Relaxed structures: amorphous Al64Si24Ca12 oxynitride with 17% N

A learned potential made each cell by melting and quenching, and DFT then relaxed it at 0 K.

A cell of the glass, with its volume free (Al26Ca5N10O49Si10), relaxed in r2SCAN+rVV10:
100
Lattice="10.6221 0 0 0 10.6221 0 0 0 10.6221" pbc="T T T"
Al 2.12 0.467 0.02
O 2.944 7.664 0.22
O 8.267 9.118 0.178
Si 4.48 7.227 0.255
O 5.694 8.302 0.324
O 7.856 2.137 0.379
Al 6.073 2.787 0.408
N 6.674 4.477 0.43
O 10.529 3.29 0.587
Al 8.592 3.933 0.654
O 0.32 7.976 0.891
O 9.145 5.709 1.038
O 6.358 10.573 1.185
Si 4.807 0.583 1.334
Ca 0.79 5.522 1.425
O 4.78 6.413 1.634
O 1.947 1.14 1.691
N 5.096 2.148 1.772
Ca 7.447 7.166 1.872
O 9.961 1.016 1.959
Al 8.29 1.581 2.051
Al 0.567 2.371 2.094
O 8.456 3.366 2.462
Al 0.104 8.208 2.588
O 4.072 10.278 2.611
O 1.218 3.88 2.799
Al 2.358 0.029 3.049
O 9.081 8.536 3.017
O 0.907 9.662 3.137
Si 4.886 5.93 3.162
O 6.404 8.847 3.34
O 6.391 5.373 3.418
O 0.663 6.79 3.39
Al 10.138 0.259 3.647
O 3.761 4.876 3.596
N 8.222 0.611 3.745
Ca 4.89 2.866 3.848
Al 7.862 4.331 3.837
O 0.584 1.683 3.969
O 4.504 7.248 4.038
Al 7.911 9.333 4.011
Al 5.221 9.925 3.972
Al 2.179 4.333 4.157
O 9.026 5.382 4.534
O 5.711 0.848 4.637
O 7.05 3.009 4.723
O 2.81 2.827 4.811
N 2.549 0.164 4.902
Si 7.244 1.395 4.936
Al 10.516 6.178 4.85
Si 1.75 1.653 5.136
O 1.328 5.202 5.442
O 10.331 10.149 5.375
Si 4.275 7.709 5.538
O 4.645 9.3 5.619
O 7.859 9.138 5.72
Al 1.111 9.077 5.818
O 2.707 7.682 5.895
N 0.247 7.424 6.317
O 7.745 0.993 6.421
Al 3.42 10.419 6.472
O 1.136 1.868 6.59
O 5.264 6.968 6.583
Al 8.986 10.322 6.567
Al 1.857 6.318 6.797
O 8.818 3.367 6.923
O 1.852 9.892 7.24
Al 10.382 2.715 7.291
O 8.564 6.48 7.344
O 3.318 5.124 7.409
Al 4.953 5.647 7.649
Si 9.782 7.554 7.628
Ca 6.912 8.366 7.561
O 4.199 0.638 7.717
Al 8.294 4.782 7.706
O 9.885 0.985 7.9
O 9.179 9.089 7.86
O 6.469 4.849 8.1
Al 0.905 0.378 8.342
O 0.53 3.926 8.252
O 2.081 6.914 8.522
Ca 7.749 1.72 8.623
N 6.359 10.208 9.046
Si 4.959 0.621 9.144
Al 2.934 5.509 9.163
N 10.261 7.332 9.265
O 5.594 2.136 9.417
O 8.79 4.526 9.397
O 1.582 1.689 9.454
N 4.744 6.102 9.534
O 7.358 6.753 9.733
Al 1.023 3.354 9.797
Si 6.375 5.435 9.775
N 0.937 9.825 9.831
Al 1.464 7.976 9.873
Al 9.046 6.19 9.975
Al 9.935 8.953 10.272
O 2.164 4.579 10.362
N 3.95 0.226 10.506
Si 6.709 9.569 10.556

A cell of the glass, with its volume free (Al26Ca5N10O49Si10), relaxed in r2SCAN+rVV10:
100
Lattice="10.66 0 0 0 10.66 0 0 0 10.66" pbc="T T T"
N 2.261 0.614 0.24
Al 7.844 2.191 0.217
O 8.152 0.364 0.337
O 3.126 7.756 0.323
N 5.292 10.148 0.445
Al 4.759 8.432 0.616
Si 10.439 3.816 0.846
O 1.342 3.341 0.855
Ca 3.015 5.032 0.978
O 6.274 2.358 1.058
O 9.255 2.734 1.151
Al 6.866 10.297 1.288
N 0.345 9.223 1.353
Al 2.221 1.87 1.54
Al 1.878 8.205 1.572
O 7.674 8.648 1.685
O 3.83 2.399 1.996
O 1.577 6.575 1.963
O 10.195 4.859 2.078
Al 9.414 8.644 2.191
O 5.114 7.892 2.373
O 2.932 9.108 2.586
O 6.808 5.823 2.684
O 6.732 0.629 2.791
Al 5.411 2.019 2.767
Al 6.828 7.583 2.842
Al 0.46 10.44 2.846
O 1.324 1.263 2.905
O 9.352 10.227 3.049
Ca 8.471 3.944 3.096
Al 0.361 6.057 3.084
O 4.162 4.987 3.207
O 6.309 3.452 3.433
N 9.673 7.301 3.516
Si 5.778 4.947 3.573
Si 4.001 8.424 3.568
Al 8.157 0.576 3.806
O 9.211 1.972 4.099
O 1.538 5.144 4.082
O 1.098 9.679 4.288
Si 3.082 5.536 4.356
O 4.601 9.631 4.432
O 4.744 1.748 4.504
N 7.141 8.146 4.542
N 3.543 7.162 4.601
Ca 2.69 0.65 4.688
Si 8.816 7.871 4.915
O 5.939 5.471 5.129
O 7.484 0.077 5.337
Si 9.913 2.565 5.443
O 9.429 4.131 5.37
Al 6.009 9.657 5.498
O 0.855 2.531 5.648
Si 0.681 9.046 5.716
N 9.653 9.097 5.829
N 3.289 4.982 6.047
O 1.217 7.556 5.995
Si 4.942 1.788 6.144
O 8.408 6.643 6.075
Al 6.568 6.963 6.102
Al 2.818 6.952 6.309
Al 2.168 3.49 6.433
O 5.311 0.295 6.631
O 3.334 2.145 6.594
Al 5.173 4.625 6.568
Al 8.696 10.448 6.573
O 9.08 1.724 6.65
Al 9.311 5.292 6.673
O 1.586 10.067 6.698
N 5.983 2.984 6.786
O 5.906 8.418 6.765
Al 7.645 2.641 7.515
O 0.005 5.73 7.626
O 5.848 5.896 7.571
O 8.392 4.27 7.829
O 3.141 7.696 7.873
Al 2.497 9.398 8.012
O 1.476 3.674 8.082
O 8.121 10.028 8.137
Ca 5.851 9.63 8.588
Ca 2.111 1.652 8.766
Si 0.674 4.897 8.823
O 3.635 10.425 8.754
O 7.964 1.84 9.051
O 1.393 8.83 9.316
Al 8.852 0.329 9.364
O 10.56 0.459 9.4
Si 8.437 4.785 9.444
Al 5.993 6.174 9.354
O 7.784 6.231 9.512
Al 2.37 7.361 9.454
O 1.804 5.749 9.635
O 4.366 2.194 9.74
N 10.072 4.478 9.942
O 5.514 7.717 9.895
O 7.331 3.848 10.191
O 4.952 4.994 10.277
Al 4.016 0.551 10.387
Al 5.478 3.326 10.446
Al 0.891 10.156 10.473

A cell of the glass, with its volume free (Al26Ca5N10O49Si10), relaxed in r2SCAN+rVV10:
100
Lattice="10.5179 0 0 0 10.5179 0 0 0 10.5179" pbc="T T T"
O 8.724 4.488 0.014
Ca 3.083 6.569 0.03
O 1.034 5.693 0.133
O 9.443 7.294 0.102
O 6.478 2.736 0.476
Al 8.267 2.909 0.474
Al 8.075 6.05 0.451
N 0.034 10.115 0.536
N 1.58 2.498 0.953
O 4.942 9.928 1.027
Al 5.441 4.204 1.1
O 3.612 4.209 1.22
O 6.369 5.775 1.207
Al 9.736 8.588 1.322
Si 3.383 9.64 1.313
Al 0.964 0.931 1.564
O 3.073 8.117 1.815
Ca 6.807 0.169 2.142
O 8.668 2.512 2.111
O 8.17 8.82 2.088
O 2.459 0.108 2.183
O 8.611 5.939 2.29
O 0.341 7.603 2.346
Al 2.167 3.627 2.367
Al 7.004 5.453 2.849
N 0.467 4.25 2.931
Al 10.284 5.958 2.95
N 6.124 3.829 2.959
O 0.288 1.518 3.14
Si 9.935 2.928 3.111
Al 1.919 7.853 3.132
Al 7.473 8.277 3.604
O 3.257 3.068 3.718
O 2.231 6.213 3.748
O 6.067 9.267 3.802
Al 7.326 2.73 4.096
O 6.776 6.649 4.147
O 7.594 0.996 4.234
Ca 2.198 0.884 4.326
Al 4.791 3.738 4.276
O 8.965 3.348 4.413
O 1.835 9.047 4.386
O 9.994 6.492 4.637
O 8.676 8.837 4.812
O 4.382 5.394 5.012
Si 2.737 5.735 5.218
O 6.166 3.233 5.396
O 4.239 0.138 5.532
Al 5.582 9.526 5.452
Al 8.476 0.178 5.577
Al 5.787 6.45 5.644
Si 9.391 7.616 5.666
O 10.298 0.409 5.791
Ca 10.104 4.563 5.915
O 1.958 4.508 5.952
Al 1.576 8.519 6.004
O 5.008 7.945 6.097
O 2.561 7.054 6.158
O 8.28 6.823 6.517
O 6.961 9.806 6.512
O 0.015 8.205 6.598
N 2.212 1.403 6.679
Si 3.434 0.275 6.953
Si 0.519 1.112 7.082
O 8.246 1.178 7.129
Al 6.236 3.773 7.084
Al 1.976 3.184 7.208
O 4.425 3.682 7.209
O 6.137 5.657 7.209
O 2.685 9.276 7.2
N 0.102 2.778 7.375
O 8.143 4.13 7.356
Al 3.795 7.772 7.48
Al 8.832 2.584 7.973
Al 8.282 5.834 7.956
O 3.625 6.103 8.134
Al 7.379 10.448 8.107
O 4.452 0.29 8.159
O 6.468 2.636 8.406
Si 3.869 4.537 8.446
N 0.486 0.251 8.544
O 10.02 5.86 8.452
N 2.481 3.75 8.914
Al 5.69 6.468 8.889
N 4.841 8.073 9.035
O 8.585 9.722 9.133
O 7.377 6.425 9.339
O 1.24 7.845 9.342
Si 9.678 0.305 9.637
O 6.364 0.358 9.601
Al 1.321 9.564 9.559
Al 4.775 9.797 9.627
Si 5.83 1.92 9.67
N 9.049 1.89 9.735
O 5.017 4.867 9.671
Si 0.175 6.669 9.702
Ca 0.305 3.723 9.826
O 4.321 1.926 10.161
O 2.923 9.785 10.239
Al 2.974 2.931 10.474

A cell of the glass, with its volume free (Al26Ca5N10O47Si9), relaxed in r2SCAN+rVV10:
97
Lattice="10.4647 0 0 0 10.4647 0 0 0 10.4647" pbc="T T T"
O 2.071 8.482 0.022
O 5.042 8.154 0.082
Al 7.593 2.082 0.223
Al 7.83 5.05 0.221
O 6.151 5.632 0.188
O 1.108 4.632 0.31
Al 0.462 7.834 0.417
Al 2.917 4.914 0.536
Al 3.887 2.123 0.77
N 2.61 0.846 1.021
O 9.115 5.848 1.062
Ca 0.984 2.351 1.243
O 7.401 3.607 1.171
Al 9.539 10.411 1.211
Al 5.374 6.834 1.327
O 9.639 8.693 1.264
Si 0.128 5.302 1.407
N 3.532 6.363 1.586
O 8.254 1.027 1.801
O 5.351 2.02 1.774
Ca 5.842 10.069 1.754
O 2.861 3.517 2.005
N 0.82 6.73 1.988
O 0.171 0.504 2.468
Al 6.23 3.341 2.523
O 10.388 4.132 2.535
N 6.36 7.606 2.612
Si 2.339 6.573 2.758
Ca 8.83 7.422 2.809
O 5.016 4.408 3.228
Si 3.501 3.904 3.472
Al 7.883 1.248 3.56
O 6.554 0.218 3.754
O 7.52 2.987 3.802
Si 0.382 0.856 4.008
Si 0.648 3.978 3.993
N 2.099 5.044 4.001
O 0.934 2.389 4.058
O 7.653 5.763 4.058
O 2.494 7.55 4.063
Si 6.547 7.021 4.164
O 3.424 2.768 4.614
O 9.309 0.872 4.702
Al 8.196 4.315 4.824
O 1.286 10.315 4.811
O 7.588 8.205 4.928
O 9.984 4.338 5.076
O 5.406 6.732 5.219
Al 2.15 8.907 5.203
Al 2.043 6.292 5.563
Ca 5.77 10.149 5.637
O 3.683 9.119 5.955
O 1.098 7.763 6.1
Si 3.832 2.69 6.21
O 5.347 3.188 6.204
Al 8.883 0.54 6.495
O 7.285 1.213 6.502
Si 7.998 8.057 6.543
O 7.856 4.058 6.555
O 3.412 6.048 6.603
O 3.759 1.127 6.77
N 8.781 6.622 6.881
Al 4.957 6.882 6.918
Al 6.752 2.77 7.093
N 8.965 9.321 7.15
O 1.014 5.598 7.248
O 6.445 8.027 7.226
N 2.789 3.371 7.37
Al 0.01 7.104 7.407
O 9.825 1.576 7.561
Al 3.737 9.792 7.577
Ca 10.052 3.915 7.654
Al 7.602 5.5 7.675
Al 2.622 5.092 7.86
O 5.812 5.573 7.983
O 5.412 10.159 8.184
Al 2.726 1.777 8.346
O 4.147 8.032 8.26
O 2.356 10.384 8.494
N 6.516 2.858 8.926
Al 6.019 8.631 8.981
Al 9.157 9.028 9.011
Al 5.7 1.192 9.081
Si 10.224 1.44 9.144
O 8.447 4.939 9.078
O 10.379 7.656 9.141
O 1.189 2.209 9.232
Al 5.508 4.381 9.393
O 2.991 5.898 9.408
O 4.084 1.607 9.474
O 7.629 8.506 9.604
Al 3.466 7.557 9.882
N 10.283 10.387 9.914
O 9.26 2.354 10.079
Al 1.929 10.254 10.229
O 6.742 0.572 10.313
O 4.147 3.845 10.389

A cell of the glass, with its volume free (Al26Ca5N10O49Si10), relaxed in r2SCAN+rVV10:
100
Lattice="10.505 0 0 0 10.505 0 0 0 10.505" pbc="T T T"
Al 3.77 3.102 0.132
N 7.064 1.397 0.186
O 9.553 6.21 0.203
Si 7.916 10.436 0.222
O 5.534 3.516 0.373
Ca 0.084 4.149 0.702
N 7.12 8.956 0.667
Al 3.139 6.293 0.953
N 8.111 4.269 1.181
Al 1.946 9.143 1.229
O 9.221 0.102 1.321
Al 0.083 1.231 1.288
Al 6.94 2.783 1.351
O 0.389 8.275 1.391
O 2.781 2.684 1.533
O 4.677 5.627 1.682
O 4.245 0.393 1.763
O 3.088 7.878 1.834
N 1.251 0.081 2.125
O 1.969 5.24 2.158
Si 7.265 8.417 2.242
O 7.272 6.793 2.292
Al 2.7 1.088 2.442
O 10.445 2.586 2.393
Si 8.058 5.352 2.515
Al 10.104 9.42 2.566
N 6.475 2.014 3.038
O 5.819 9.05 2.993
Al 5.555 0.41 3.075
Al 2.525 3.646 3.064
Al 4.289 8.079 3.092
O 8.486 8.919 3.148
O 9.585 5.709 3.179
Al 5.215 5.22 3.293
Al 0.83 5.677 3.441
N 6.943 4.699 3.65
O 2.764 1.994 3.929
O 4.053 4.037 3.964
O 4.794 6.738 4.098
O 0.27 8.834 4.115
O 3.157 8.967 4.093
Al 10.343 2.68 4.151
Si 7.111 3.107 4.186
O 1.106 4.061 4.212
O 1.564 6.798 4.643
O 4.709 0.548 4.664
O 8.636 2.84 4.689
Si 1.685 8.484 4.778
Al 4.272 2.341 4.876
O 0.238 1.327 5.126
Ca 9.374 6.933 5.243
O 6.123 2.976 5.567
Al 3.824 9.752 5.692
Al 5.367 6.895 5.78
O 7.11 7.205 5.769
Ca 2.352 4.966 6.045
N 1.977 9.393 6.184
Al 1.017 0.407 6.321
O 6.962 9.897 6.323
O 5.004 5.315 6.397
O 4.589 8.317 6.394
O 10.399 5.278 6.475
Ca 8.305 1.377 6.578
N 3.881 2.885 6.689
Si 7.447 8.427 6.783
Si 5.336 3.811 6.875
O 9.06 8.389 6.946
O 4.157 0.193 7.24
O 10.258 0.303 7.576
O 9.916 2.845 7.588
O 1.902 1.436 7.672
Si 3.544 1.632 7.811
Si 10.023 4.464 7.794
O 2.553 6.251 7.781
Al 5.873 10.134 7.826
O 6.54 1.238 7.974
O 6.681 8.299 8.196
O 5.999 3.756 8.326
Al 9.715 9.308 8.295
Ca 2.89 8.409 8.386
Al 0.333 1.714 8.543
O 8.704 4.859 8.589
O 0.863 4.514 8.863
O 0.426 8.381 9.016
Si 2.192 5.476 9.113
Al 6.09 2.232 9.331
O 8.574 10.097 9.294
N 4.096 1.739 9.444
O 5.165 9.626 9.428
Al 6.027 8.005 9.878
N 3.382 4.73 10.02
O 6.668 6.23 9.988
Al 8.154 5.382 10.143
O 4.423 7.123 10.138
O 0.319 1.969 10.233
O 1.731 6.567 10.306
O 2.638 9.75 10.273
Al 4.141 0.11 10.421
Al 5.169 5.389 10.385
Al 0.168 7.417 10.404

A cell of the glass, with its volume free (Al26Ca4N10O48Si10), relaxed in r2SCAN+rVV10:
98
Lattice="10.4598 0 0 0 10.4598 0 0 0 10.4598" pbc="T T T"
Al 8.901 0.883 0.002
Al 10.37 2.982 0.231
O 2.73 8.02 0.237
O 4.842 3.843 0.463
Si 2.157 6.51 0.46
O 7.296 0.52 0.551
Si 5.231 5.373 0.731
O 10.25 4.546 1.05
Si 2.938 0.652 1.181
O 10.188 1.465 1.178
N 4.397 10.279 1.237
O 3.844 6.066 1.447
O 3.071 2.283 1.573
O 0.188 9.063 1.614
O 6.46 5.552 1.747
O 9.139 6.857 1.719
O 6.592 8.228 1.683
Al 7.134 0.964 2.243
N 1.445 6.525 2.17
Al 5.299 9.187 2.348
O 1.844 0.248 2.414
Al 10.372 0.243 2.39
Al 7.402 6.839 2.416
Si 0.034 7.609 2.371
Al 0.522 4.874 2.628
O 6.725 2.551 2.666
O 8.669 0.354 2.911
Al 3.181 6.674 3.007
Si 3.007 2.868 3.207
O 1.597 3.647 3.186
O 4.161 8.166 3.203
O 5.96 0.039 3.318
O 4.247 3.834 3.482
Al 5.852 3.268 3.955
O 9.966 5.021 4.002
O 10.21 7.781 3.96
Si 1.908 0.311 4.102
O 0.264 0.553 4.227
O 7.584 6.674 4.184
N 2.915 1.622 4.382
Al 8.893 0.701 4.654
Al 9.256 6.442 4.705
O 2.974 6.568 4.743
O 2.284 9.357 4.719
Si 6.122 0.334 4.942
Al 3.848 8.386 4.967
O 6.599 4.399 5.109
O 8.608 2.3 5.272
N 7.564 10.144 5.325
N 5.674 1.941 5.406
Ca 0.072 3.485 5.597
Al 6.412 6.141 5.593
O 5.487 7.651 5.593
O 4.768 10.046 5.661
Al 3.929 1.302 5.915
Ca 0.85 8.069 6.248
Al 7.127 3.04 6.274
O 9.621 6.386 6.393
Al 3.286 6.368 6.498
O 3.418 8.131 6.706
O 4.622 5.424 6.909
O 9.655 9.561 6.855
Al 7.945 9.947 7.036
Al 5.144 8.743 7.125
N 2.658 0.916 7.202
O 8.789 3.759 7.25
O 7.127 5.969 7.225
O 1.732 3.806 7.419
O 1.796 6.302 7.405
O 7.933 1.16 7.783
O 0.048 1.699 7.752
Al 8.816 5.621 7.795
O 6.798 8.912 7.803
O 6.325 3.445 7.893
Si 9.005 2.378 8.15
Al 5.814 5.109 8.12
Al 0.052 10.408 8.058
Al 2.127 2.324 8.296
O 1.411 9.246 8.301
Si 1.484 5.089 8.427
Si 2.839 10.199 8.387
N 4.372 9.515 8.653
O 10.356 5.107 8.834
O 3.739 2.48 9.081
O 8.398 6.365 9.425
Ca 5.926 2.076 9.616
O 5.552 6.021 9.696
O 9.839 10.013 9.677
N 8.863 2.584 9.773
Ca 7.005 7.987 9.81
O 1.45 2.798 9.926
N 2.415 5.194 9.892
N 2.272 0.058 10.158
Al 0.948 9.024 10.237
O 0.594 7.185 10.303
Al 3.858 9.269 10.326
Al 3.155 3.481 10.39
Al 9.749 5.945 10.414
